Relaxed crystal structures

NiGaAl2 (Pnma), relaxed in r2SCAN:
{"group": "Pnma", "cell": {"a": 6.517, "b": 7.36, "c": 4.82}, "sites": [["Ni", "4c", 0.863, 0.25, 0.9526], ["Ga", "4c", -0.0118, 0.25, 0.4276], ["Al", "8d", 0.1633, 0.0537, 0.847]]}

MnNiAl2 (Pmma), relaxed in r2SCAN:
{"group": "Pmma", "cell": {"a": 4.184, "b": 2.877, "c": 8.486}, "sites": [["Mn", "2e", 0.25, 0, 0.1116], ["Ni", "2e", 0.25, 0, 0.612], ["Al", "2f", 0.25, 0.5, 0.3767], ["Al", "2f", 0.25, 0.5, 0.8482]]}

Ni2HgAl3 (R-3m), relaxed in r2SCAN:
{"group": "R-3m", "cell": {"a": 3.993, "c": 19.866}, "sites": [["Al", "3a", 0, 0, 0], ["Hg", "3b", 0, 0, 0.5], ["Ni", "6c", 0, 0, 0.3685], ["Al", "6c", 0, 0, 0.2479]]}

CrNiAl2 (P4/mmm), relaxed in r2SCAN:
{"group": "P4/mmm", "cell": {"a": 2.817, "c": 6.653}, "sites": [["Cr", "1a", 0, 0, 0], ["Ni", "1b", 0, 0, 0.5], ["Al", "2h", 0.5, 0.5, 0.2791]]}

NiCuAl2 (P4/mmm), relaxed in PBEsol:
{"group": "P4/mmm", "cell": {"a": 2.891, "c": 5.861}, "sites": [["Cu", "1a", 0, 0, 0], ["Ni", "1b", 0, 0, 0.5], ["Al", "2h", 0.5, 0.5, 0.261]]}

MnNiAl2 (P4/mmm), relaxed in r2SCAN:
{"group": "P4/mmm", "cell": {"a": 2.823, "c": 12.836}, "sites": [["Mn", "2g", 0, 0, 0.1365], ["Ni", "2g", 0, 0, 0.3868], ["Al", "1c", 0.5, 0.5, 0], ["Al", "2h", 0.5, 0.5, 0.2724], ["Al", "1d", 0.5, 0.5, 0.5]]}
